Relaxed structures from a DFT study of In at the coincidence interface of Mo(110) with Al-terminated α-Al2O3(0001)

They can include metastable forms and reference structures, such as a clean host or a free molecule. Learned potentials proposed many of the starting structures, and made any amorphous part.

A periodic cell (Al32InMo69O48), relaxed in r2SCAN with the first 27 atoms held:
150
Lattice="6.3667 5.1451 0 -5.4572 7.7176 0 0.1768 0.0924 24.0714" pbc="T T T"
O 5.239 6.445 20.442
O 1.099 3.025 20.467
O 3.167 4.872 20.519
O 0.704 5.77 20.513
O -1.648 6.896 20.548
O 0.429 8.667 20.546
O -2.083 9.647 20.523
O 0.149 11.355 20.457
O -1.373 4.248 20.568
O 2.981 7.551 20.59
O -4.165 8.044 20.561
O 2.474 10.257 20.609
Al -0.515 2.808 21.089
Al 4.003 3.462 21.083
Al -3.272 6.664 21.111
Al 1.34 7.282 21.09
Mo -1.256 5.036 23.339
Mo 3.264 7.663 23.337
Mo 2.335 2.534 23.378
Mo 1.412 5.126 23.393
Mo -4.881 7.73 23.399
Mo 2.358 10.253 23.37
Mo 4.191 5.142 23.454
Mo -2.11 7.685 23.47
Mo -0.348 10.283 23.501
Mo 0.545 7.733 23.584
Mo -0.367 2.527 23.663
Mo 1.314 1.151 1.513
Mo 3.09 3.738 1.48
Mo -2.369 3.756 1.494
Mo 0.397 3.767 1.54
Mo -3.242 6.312 1.474
Mo -0.535 6.302 1.525
Mo 2.203 6.323 1.499
Mo -1.452 8.911 1.541
Mo 1.323 8.89 1.533
Mo 0.402 11.459 1.488
Mo 4.9 6.289 1.565
Mo -0.52 2.46 3.745
Mo -1.436 5.025 3.74
Mo 1.299 5.027 3.738
Mo 4.032 5.021 3.737
Mo -5.055 7.6 3.749
Mo 0.388 7.6 3.749
Mo -0.518 10.178 3.738
Mo 2.211 10.178 3.745
Mo 2.209 2.459 3.755
Mo -2.336 7.598 3.754
Mo 3.117 7.607 3.76
Mo 1.296 1.167 5.959
Mo 0.392 3.744 5.979
Mo 3.129 3.746 5.964
Mo -2.326 3.75 5.975
Mo -3.232 6.312 5.969
Mo -0.499 6.325 5.973
Mo 2.226 6.321 5.957
Mo 4.943 6.316 5.97
Mo -1.43 8.891 5.972
Mo 1.303 8.889 5.982
Mo 0.406 11.451 5.976
Mo -0.509 2.463 8.184
Mo 2.242 2.459 8.197
Mo -1.415 5.043 8.207
Mo 4.033 5.008 8.155
Mo 1.33 5.053 8.183
Mo -5.069 7.579 8.161
Mo -2.336 7.614 8.181
Mo 0.416 7.622 8.166
Mo 3.133 7.603 8.206
Mo -0.494 10.166 8.208
Mo 2.237 10.164 8.217
Mo 1.218 1.128 10.338
Mo 4.849 6.12 10.318
Mo 2.246 6.323 10.349
Mo -2.272 3.77 10.427
Mo 0.584 3.886 10.373
Mo -3.206 6.393 10.421
Mo -0.485 6.414 10.402
Mo -1.401 8.903 10.447
Mo 0.435 11.4 10.418
Mo 3.166 3.661 10.466
Mo 1.383 8.914 10.49
Mo 2.285 1.973 12.342
In -0.604 2.489 12.283
Mo -1.379 5.164 12.386
Mo 2.438 10.364 12.454
Al 2.909 7.712 12.909
Al 1.613 4.659 13.188
Al 6.102 5.114 13.258
Al -0.923 8.484 13.318
O 2.263 6.22 13.854
O 0.443 1.582 13.996
O 2.443 3.279 14.023
O -0.028 4.411 13.986
O -0.247 7.021 14.014
O 4.347 7.628 14.009
O -2.644 8.389 13.987
O 1.866 8.807 13.959
O 1.638 11.569 13.984
O 4.578 5.007 14.069
O -2.334 5.583 14.078
O -0.41 9.977 14.094
Al 4.054 3.514 14.931
Al -0.576 2.895 15.047
Al -3.241 6.835 14.975
Al 1.247 7.355 14.989
Al 1.916 1.809 15.326
Al -0.852 5.66 15.305
Al 3.779 6.219 15.259
Al 1.007 10.103 15.288
O 3.173 4.698 16.138
O -4.098 7.949 16.142
O 0.884 3.067 16.19
O -1.377 4.082 16.181
O 0.741 5.958 16.159
O 5.295 6.638 16.205
O -1.838 6.943 16.224
O 2.723 7.521 16.174
O 0.472 8.537 16.198
O -1.991 9.855 16.205
O 2.556 10.493 16.192
O 0.012 11.405 16.213
Al 1.609 4.593 17.057
Al 6.147 5.228 17.059
Al -1.133 8.461 17.09
Al 3.401 9.081 17.051
Al -0.459 2.839 17.613
Al 4.094 3.476 17.556
Al -3.19 6.68 17.593
Al 1.353 7.344 17.581
O 0.408 1.427 18.343
O 4.756 5.025 18.331
O 2.477 3.382 18.356
O 0.212 4.392 18.352
O -2.346 5.3 18.406
O 2.216 5.957 18.367
O -0.262 7.217 18.39
O 4.286 7.89 18.386
O -2.529 8.231 18.379
O 2.036 8.875 18.387
O -0.526 9.78 18.371
O 1.57 11.72 18.386
Al 1.909 1.765 19.393
Al -0.794 5.644 19.412
Al 3.76 6.285 19.383
Al 1 10.112 19.412
Al 1.65 4.524 19.629
Al 6.165 5.15 19.636
Al -1.104 8.385 19.677
Al 3.472 9.05 19.677

A slab (Al32InMo69O48), relaxed in r2SCAN with the first 27 atoms held:
150
Lattice="6.3667 5.1451 0 -5.4572 7.7176 0 0 0 35.6" pbc="T T F"
O 1.099 3.025 13.116
O 5.239 6.445 13.091
O 0.149 11.355 13.106
O -1.373 4.248 13.217
O 3.167 4.872 13.168
O 0.704 5.77 13.162
O -1.648 6.896 13.197
O 2.981 7.551 13.239
O -4.165 8.044 13.21
O 0.429 8.667 13.195
O -2.083 9.647 13.171
O 2.474 10.257 13.258
Al -0.515 2.808 13.738
Al 4.003 3.462 13.732
Al 1.34 7.282 13.739
Al -3.272 6.664 13.76
Mo 2.335 2.534 16.026
Mo -1.256 5.036 15.988
Mo 1.412 5.126 16.042
Mo -4.881 7.73 16.048
Mo 3.264 7.663 15.986
Mo 2.358 10.253 16.019
Mo 4.191 5.142 16.103
Mo -2.11 7.685 16.119
Mo 0.545 7.733 16.233
Mo -0.348 10.283 16.15
Mo -0.367 2.527 16.312
Al 1.684 4.624 6.51
Al 6.235 5.263 6.5
Al -1.048 8.481 6.503
Al 3.499 9.127 6.513
O 2.569 3.195 6.646
O 0.497 1.675 6.664
O 0.028 4.401 6.686
O 4.578 5.042 6.675
O -2.232 5.535 6.676
O 2.314 6.181 6.669
O -0.164 7.057 6.665
O 4.385 7.702 6.652
O -2.702 8.254 6.683
O 1.844 8.899 6.693
O -0.41 10.032 6.669
O 1.659 11.553 6.659
Al 4.071 3.538 7.547
Al -0.478 2.894 7.553
Al -3.207 6.753 7.562
Al 1.34 7.395 7.565
Al 1.954 1.799 7.813
Al -0.776 5.657 7.825
Al 3.773 6.303 7.813
Al 1.044 10.157 7.825
O 0.932 3.061 8.834
O -1.36 4.055 8.811
O 3.187 4.698 8.788
O 0.764 5.971 8.831
O 5.309 6.617 8.82
O -4.088 7.906 8.801
O 0.462 8.551 8.822
O -1.965 9.823 8.825
O 2.582 10.464 8.842
O 0.022 11.415 8.839
O -1.8 6.913 8.855
O 2.75 7.563 8.852
Al 1.613 4.587 9.694
Al 6.155 5.235 9.693
Al -1.126 8.442 9.714
Al 3.43 9.085 9.72
Al -0.458 2.836 10.157
Al 4.092 3.468 10.152
Al -3.196 6.685 10.169
Al 1.35 7.338 10.168
O 0.399 1.43 10.992
O 2.493 3.373 11.015
O 0.218 4.382 11.002
O 4.761 5.015 10.981
O 2.218 5.961 11.027
O -0.249 7.217 11.049
O 4.309 7.889 11.043
O -2.524 8.224 11.027
O -0.529 9.782 11.023
O 1.581 11.708 11.043
O -2.349 5.306 11.06
O 2.038 8.868 11.052
Al 1.915 1.78 11.989
Al -0.788 5.644 12.014
Al 3.771 6.29 11.987
Al 1.005 10.122 12.015
Al 1.652 4.528 12.254
Al 6.171 5.154 12.259
Al -1.102 8.386 12.297
Al 3.473 9.05 12.308
Mo 1.486 1.245 18.246
Mo -2.198 3.847 18.226
Mo 3.264 3.835 18.206
Mo -3.074 6.403 18.198
Mo 2.374 6.414 18.224
Mo 0.569 11.552 18.219
Mo 0.568 3.86 18.262
Mo -0.365 6.394 18.252
Mo 5.074 6.386 18.287
Mo -1.284 9.001 18.265
Mo 1.492 8.983 18.257
Mo -0.356 2.549 20.482
Mo 2.374 2.551 20.483
Mo -1.273 5.122 20.468
Mo 1.464 5.117 20.477
Mo 4.189 5.122 20.473
Mo -4.891 7.696 20.474
Mo -2.17 7.695 20.487
Mo 0.556 7.696 20.485
Mo 3.281 7.702 20.485
Mo -0.355 10.278 20.47
Mo 2.376 10.275 20.473
Mo 1.462 1.271 22.708
Mo -2.174 3.838 22.702
Mo 0.557 3.847 22.709
Mo 3.294 3.838 22.716
Mo -3.08 6.417 22.709
Mo -0.345 6.419 22.706
Mo 2.375 6.406 22.709
Mo 5.112 6.41 22.702
Mo -1.276 8.988 22.716
Mo 1.458 8.984 22.707
Mo 0.559 11.549 22.703
Mo -0.353 2.557 24.935
Mo -1.257 5.125 24.934
Mo 1.473 5.146 24.944
Mo 4.201 5.116 24.916
Mo -2.15 7.72 24.929
Mo 0.546 7.705 24.91
Mo 3.274 7.672 24.93
Mo 2.378 10.275 24.923
Mo 2.369 2.564 24.953
Mo -4.898 7.706 24.952
Mo -0.337 10.266 24.951
Mo 1.463 1.234 27.14
Mo -2.195 3.831 27.144
Mo 3.366 3.886 27.065
Mo -0.384 6.398 27.113
Mo 2.377 6.395 27.075
Mo 5.117 6.449 27.141
Mo -1.305 9.004 27.132
Mo 1.488 8.992 27.129
Mo 0.576 11.579 27.134
Mo 0.58 3.822 27.218
Mo -3.117 6.43 27.167
Mo 2.461 10.249 29.027
Mo -0.482 2.643 29.099
Mo -1.33 5.054 29.081
In 2.372 2.644 29.43

A slab (Al32InMo70O48), relaxed in r2SCAN with the first 27 atoms held:
151
Lattice="6.3667 5.1451 0 -5.4572 7.7176 0 0 0 35.6" pbc="T T F"
O 1.099 3.025 13.116
O 5.239 6.445 13.091
O 0.149 11.355 13.106
O -1.373 4.248 13.217
O 3.167 4.872 13.168
O 0.704 5.77 13.162
O -1.648 6.896 13.197
O 2.981 7.551 13.239
O -4.165 8.044 13.21
O 0.429 8.667 13.195
O -2.083 9.647 13.171
O 2.474 10.257 13.258
Al -0.515 2.808 13.738
Al 4.003 3.462 13.732
Al 1.34 7.282 13.739
Al -3.272 6.664 13.76
Mo 2.335 2.534 16.026
Mo -1.256 5.036 15.988
Mo 1.412 5.126 16.042
Mo -4.881 7.73 16.048
Mo 3.264 7.663 15.986
Mo 2.358 10.253 16.019
Mo 4.191 5.142 16.103
Mo -2.11 7.685 16.119
Mo 0.545 7.733 16.233
Mo -0.348 10.283 16.15
Mo -0.367 2.527 16.312
Al 1.684 4.624 6.51
Al 6.235 5.263 6.501
Al -1.047 8.481 6.504
Al 3.499 9.127 6.514
O 2.569 3.195 6.647
O 0.497 1.674 6.664
O 0.028 4.401 6.686
O 4.578 5.042 6.676
O -2.232 5.534 6.677
O 2.314 6.181 6.67
O -0.164 7.057 6.665
O 4.385 7.702 6.653
O -2.702 8.254 6.684
O 1.844 8.899 6.694
O -0.41 10.032 6.67
O 1.659 11.553 6.66
Al 4.071 3.538 7.548
Al -0.478 2.894 7.553
Al -3.206 6.753 7.563
Al 1.34 7.395 7.566
Al 1.954 1.799 7.814
Al -0.776 5.657 7.825
Al 3.773 6.303 7.813
Al 1.044 10.157 7.826
O 0.932 3.06 8.835
O -1.36 4.055 8.812
O 3.188 4.698 8.789
O 0.764 5.971 8.832
O 5.309 6.617 8.82
O -4.088 7.906 8.801
O 0.462 8.55 8.822
O -1.965 9.823 8.826
O 2.582 10.464 8.843
O 0.022 11.415 8.839
O -1.801 6.912 8.856
O 2.75 7.563 8.853
Al 1.613 4.587 9.694
Al 6.155 5.235 9.694
Al -1.126 8.442 9.715
Al 3.429 9.084 9.721
Al -0.458 2.836 10.157
Al 4.092 3.468 10.153
Al -3.196 6.685 10.17
Al 1.35 7.337 10.168
O 0.399 1.43 10.992
O 2.493 3.373 11.015
O 0.218 4.381 11.003
O 4.761 5.015 10.982
O 2.218 5.961 11.027
O -0.249 7.217 11.05
O 4.309 7.889 11.043
O -2.524 8.224 11.027
O -0.529 9.782 11.023
O 1.581 11.708 11.044
O -2.349 5.306 11.06
O 2.038 8.868 11.052
Al 1.915 1.78 11.989
Al -0.788 5.644 12.014
Al 3.771 6.29 11.987
Al 1.005 10.123 12.015
Al 1.652 4.528 12.255
Al 6.171 5.154 12.26
Al -1.102 8.386 12.298
Al 3.473 9.05 12.308
Mo 1.484 1.242 18.243
Mo -2.204 3.844 18.226
Mo 3.259 3.831 18.205
Mo -3.078 6.4 18.201
Mo 2.369 6.409 18.225
Mo 0.567 11.549 18.218
Mo 0.561 3.854 18.264
Mo -0.368 6.392 18.253
Mo 5.07 6.381 18.287
Mo -1.285 8.999 18.266
Mo 1.489 8.978 18.256
Mo -0.361 2.547 20.479
Mo 2.366 2.544 20.484
Mo -1.279 5.116 20.471
Mo 1.46 5.116 20.477
Mo 4.186 5.114 20.475
Mo -4.901 7.688 20.479
Mo -2.18 7.685 20.485
Mo 0.55 7.688 20.486
Mo 3.275 7.696 20.486
Mo -0.363 10.266 20.466
Mo 2.366 10.268 20.478
Mo 1.449 1.255 22.7
Mo -2.183 3.826 22.704
Mo 0.541 3.836 22.704
Mo 3.286 3.834 22.708
Mo -3.083 6.403 22.706
Mo -0.36 6.407 22.705
Mo 2.365 6.398 22.706
Mo 5.09 6.4 22.707
Mo -1.283 8.978 22.712
Mo 1.45 8.978 22.715
Mo 0.557 11.542 22.714
Mo -0.359 2.544 24.927
Mo 2.356 2.561 24.924
Mo -1.275 5.121 24.933
Mo 1.464 5.141 24.939
Mo 4.188 5.106 24.917
Mo -4.929 7.667 24.918
Mo -2.178 7.703 24.935
Mo 0.548 7.693 24.912
Mo 2.372 10.257 24.947
Mo 3.271 7.667 24.952
Mo -0.368 10.252 24.955
Mo 1.472 1.259 27.116
Mo 3.264 3.835 27.136
Mo -0.408 6.41 27.127
Mo 2.377 6.408 27.074
Mo -1.274 8.98 27.114
Mo 1.465 8.978 27.133
Mo 0.522 11.524 27.127
Mo -2.148 3.802 27.162
Mo 0.575 3.867 27.18
Mo -3.126 6.388 27.206
Mo 5.125 6.384 27.167
Mo 2.216 2.435 29.077
Mo -0.281 2.61 29.117
Mo -1.33 5.107 29.112
Mo 2.541 10.082 29.109
In -4.746 7.596 29.579

A slab (Al32InMo69O48), relaxed in r2SCAN with the first 27 atoms held:
150
Lattice="6.3667 5.1451 0 -5.4572 7.7176 0 0 0 35.6" pbc="T T F"
O 1.099 3.025 13.116
O 5.239 6.445 13.091
O 0.149 11.355 13.106
O -1.373 4.248 13.217
O 3.167 4.872 13.168
O 0.704 5.77 13.162
O -1.648 6.896 13.197
O 2.981 7.551 13.239
O -4.165 8.044 13.21
O 0.429 8.667 13.195
O -2.083 9.647 13.171
O 2.474 10.257 13.258
Al -0.515 2.808 13.738
Al 4.003 3.462 13.732
Al 1.34 7.282 13.739
Al -3.272 6.664 13.76
Mo 2.335 2.534 16.026
Mo -1.256 5.036 15.988
Mo 1.412 5.126 16.042
Mo -4.881 7.73 16.048
Mo 3.264 7.663 15.986
Mo 2.358 10.253 16.019
Mo 4.191 5.142 16.103
Mo -2.11 7.685 16.119
Mo 0.545 7.733 16.233
Mo -0.348 10.283 16.15
Mo -0.367 2.527 16.312
Al 1.685 4.624 6.51
Al 6.235 5.263 6.5
Al -1.048 8.481 6.503
Al 3.499 9.127 6.514
O 2.569 3.195 6.646
O 0.497 1.674 6.664
O 0.028 4.401 6.686
O 4.578 5.042 6.676
O -2.232 5.535 6.676
O 2.315 6.181 6.669
O -0.164 7.057 6.665
O 4.385 7.702 6.653
O -2.702 8.254 6.683
O 1.845 8.899 6.694
O -0.41 10.032 6.67
O 1.659 11.553 6.659
Al 4.071 3.538 7.548
Al -0.478 2.894 7.553
Al -3.207 6.752 7.562
Al 1.34 7.395 7.565
Al 1.954 1.799 7.814
Al -0.776 5.657 7.825
Al 3.773 6.303 7.814
Al 1.044 10.157 7.826
O 0.932 3.06 8.835
O -1.36 4.055 8.811
O 3.187 4.698 8.789
O 0.764 5.971 8.831
O 5.309 6.617 8.82
O -4.088 7.906 8.801
O 0.462 8.55 8.822
O -1.965 9.823 8.826
O 2.583 10.464 8.843
O 0.022 11.415 8.839
O -1.8 6.913 8.855
O 2.75 7.563 8.853
Al 1.613 4.587 9.694
Al 6.155 5.234 9.693
Al -1.126 8.442 9.715
Al 3.43 9.084 9.72
Al -0.458 2.836 10.157
Al 4.092 3.468 10.153
Al -3.196 6.686 10.169
Al 1.35 7.338 10.168
O 0.399 1.43 10.992
O 2.493 3.373 11.015
O 0.218 4.382 11.002
O 4.761 5.015 10.982
O 2.218 5.961 11.027
O -0.249 7.217 11.05
O 4.309 7.889 11.043
O -2.524 8.224 11.027
O -0.529 9.782 11.023
O 1.58 11.708 11.044
O -2.349 5.306 11.06
O 2.038 8.868 11.052
Al 1.914 1.779 11.99
Al -0.787 5.644 12.014
Al 3.77 6.29 11.987
Al 1.005 10.122 12.015
Al 1.652 4.527 12.254
Al 6.171 5.154 12.259
Al -1.101 8.386 12.297
Al 3.473 9.05 12.307
Mo 1.484 1.241 18.242
Mo -2.204 3.843 18.227
Mo 3.259 3.831 18.207
Mo -3.075 6.402 18.199
Mo 2.371 6.409 18.224
Mo 0.567 11.546 18.22
Mo 0.562 3.853 18.264
Mo -0.365 6.391 18.252
Mo 5.072 6.379 18.285
Mo -1.285 9 18.265
Mo 1.49 8.979 18.256
Mo -0.358 2.547 20.479
Mo 2.368 2.544 20.486
Mo -1.276 5.116 20.466
Mo 1.462 5.116 20.479
Mo 4.189 5.113 20.473
Mo -4.899 7.687 20.483
Mo -2.179 7.684 20.485
Mo 0.55 7.691 20.478
Mo 3.281 7.694 20.48
Mo -0.362 10.267 20.465
Mo 2.369 10.264 20.481
Mo 1.448 1.256 22.702
Mo -2.17 3.83 22.712
Mo 0.544 3.833 22.71
Mo 3.289 3.833 22.708
Mo -3.078 6.403 22.704
Mo -0.353 6.404 22.705
Mo 2.367 6.395 22.694
Mo 5.09 6.4 22.715
Mo -1.283 8.978 22.717
Mo 1.46 8.979 22.705
Mo 0.557 11.545 22.71
Mo -0.357 2.547 24.946
Mo 2.348 2.562 24.946
Mo -1.269 5.113 24.941
Mo 1.483 5.132 24.932
Mo 4.189 5.112 24.91
Mo -4.913 7.67 24.929
Mo -2.176 7.712 24.917
Mo 0.543 7.679 24.9
Mo 2.377 10.262 24.923
Mo 3.278 7.676 24.953
Mo -0.363 10.262 24.956
Mo -0.316 6.483 27.042
Mo 3.218 3.808 27.137
Mo 2.364 6.387 27.086
Mo 5.124 6.39 27.133
Mo -1.26 8.97 27.117
Mo 1.454 8.976 27.106
Mo 1.475 1.232 27.151
Mo -2.249 3.779 27.173
Mo 0.484 3.879 27.228
Mo -3.059 6.372 27.179
Mo 0.566 11.556 27.154
Mo 2.259 10.255 28.951
Mo -0.211 2.507 29.112
Mo 2.21 2.47 29.058
In -1.207 5.221 29.464

A slab (Al32InMo69O48), relaxed in r2SCAN with the first 27 atoms held:
150
Lattice="6.3667 5.1451 0 -5.4572 7.7176 0 0 0 35.6" pbc="T T F"
O 1.099 3.025 13.116
O 5.239 6.445 13.091
O 0.149 11.355 13.106
O -1.373 4.248 13.217
O 3.167 4.872 13.168
O 0.704 5.77 13.162
O -1.648 6.896 13.197
O 2.981 7.551 13.239
O -4.165 8.044 13.21
O 0.429 8.667 13.195
O -2.083 9.647 13.171
O 2.474 10.257 13.258
Al -0.515 2.808 13.738
Al 4.003 3.462 13.732
Al 1.34 7.282 13.739
Al -3.272 6.664 13.76
Mo 2.335 2.534 16.026
Mo -1.256 5.036 15.988
Mo 1.412 5.126 16.042
Mo -4.881 7.73 16.048
Mo 3.264 7.663 15.986
Mo 2.358 10.253 16.019
Mo 4.191 5.142 16.103
Mo -2.11 7.685 16.119
Mo 0.545 7.733 16.233
Mo -0.348 10.283 16.15
Mo -0.367 2.527 16.312
Al 1.684 4.624 6.51
Al 6.235 5.263 6.5
Al -1.047 8.481 6.503
Al 3.499 9.127 6.514
O 2.569 3.195 6.646
O 0.497 1.674 6.664
O 0.028 4.401 6.686
O 4.578 5.042 6.675
O -2.232 5.534 6.676
O 2.314 6.181 6.669
O -0.164 7.057 6.665
O 4.385 7.702 6.653
O -2.702 8.254 6.683
O 1.844 8.899 6.694
O -0.41 10.032 6.669
O 1.659 11.553 6.659
Al 4.071 3.538 7.547
Al -0.478 2.894 7.553
Al -3.207 6.753 7.562
Al 1.34 7.395 7.566
Al 1.954 1.799 7.813
Al -0.776 5.657 7.825
Al 3.773 6.303 7.813
Al 1.044 10.157 7.826
O 0.932 3.06 8.835
O -1.36 4.055 8.811
O 3.188 4.698 8.789
O 0.764 5.971 8.831
O 5.309 6.617 8.82
O -4.087 7.906 8.801
O 0.462 8.55 8.822
O -1.965 9.823 8.826
O 2.583 10.464 8.842
O 0.023 11.415 8.839
O -1.8 6.913 8.855
O 2.75 7.563 8.852
Al 1.613 4.587 9.694
Al 6.155 5.235 9.693
Al -1.126 8.442 9.714
Al 3.429 9.084 9.72
Al -0.458 2.836 10.157
Al 4.092 3.468 10.152
Al -3.196 6.685 10.169
Al 1.35 7.337 10.168
O 0.399 1.43 10.992
O 2.493 3.373 11.015
O 0.218 4.382 11.002
O 4.761 5.015 10.981
O 2.218 5.961 11.027
O -0.249 7.217 11.05
O 4.309 7.889 11.043
O -2.524 8.224 11.027
O -0.529 9.782 11.023
O 1.581 11.708 11.044
O -2.349 5.306 11.06
O 2.038 8.868 11.052
Al 1.915 1.78 11.989
Al -0.787 5.644 12.014
Al 3.771 6.29 11.987
Al 1.005 10.122 12.015
Al 1.652 4.528 12.254
Al 6.171 5.154 12.259
Al -1.101 8.386 12.297
Al 3.473 9.05 12.308
Mo 1.484 1.243 18.241
Mo -2.201 3.845 18.226
Mo 3.259 3.829 18.207
Mo -3.074 6.404 18.201
Mo 2.372 6.411 18.226
Mo 0.569 11.548 18.22
Mo 0.564 3.855 18.263
Mo -0.364 6.392 18.251
Mo 5.072 6.379 18.288
Mo -1.28 9.001 18.265
Mo 1.492 8.981 18.256
Mo -0.349 2.545 20.479
Mo 2.38 2.546 20.482
Mo -1.273 5.116 20.463
Mo 1.466 5.117 20.474
Mo 4.194 5.117 20.476
Mo -4.897 7.689 20.483
Mo -2.18 7.688 20.48
Mo 0.549 7.692 20.487
Mo 3.28 7.696 20.482
Mo -0.359 10.27 20.47
Mo 2.37 10.268 20.475
Mo 1.456 1.248 22.708
Mo -2.181 3.834 22.701
Mo 0.552 3.832 22.698
Mo 3.288 3.831 22.713
Mo -3.071 6.409 22.697
Mo -0.349 6.417 22.698
Mo 2.377 6.401 22.704
Mo 5.09 6.394 22.7
Mo -1.276 8.987 22.728
Mo 1.455 8.986 22.705
Mo 0.566 11.543 22.711
Mo -0.35 2.55 24.908
Mo -1.266 5.125 24.911
Mo 1.468 5.148 24.927
Mo 4.215 5.092 24.927
Mo -4.908 7.671 24.904
Mo -2.165 7.708 24.937
Mo 0.553 7.697 24.91
Mo 3.253 7.684 24.918
Mo 2.36 2.555 24.955
Mo -0.35 10.251 24.974
Mo 2.357 10.276 24.959
Mo -2.166 3.812 27.126
Mo 0.542 3.864 27.143
Mo -0.366 6.419 27.106
Mo 2.359 6.414 27.082
Mo 5.082 6.507 27.071
Mo -1.237 9.004 27.123
Mo 1.457 1.198 27.19
Mo 3.14 3.795 27.151
Mo -3.044 6.407 27.191
Mo 1.547 8.932 27.154
In 0.484 11.59 27.664
Mo 2.134 2.528 29.077
Mo -0.339 2.582 29.085
Mo -1.297 5.062 29.1
Mo 2.645 10.136 29.11
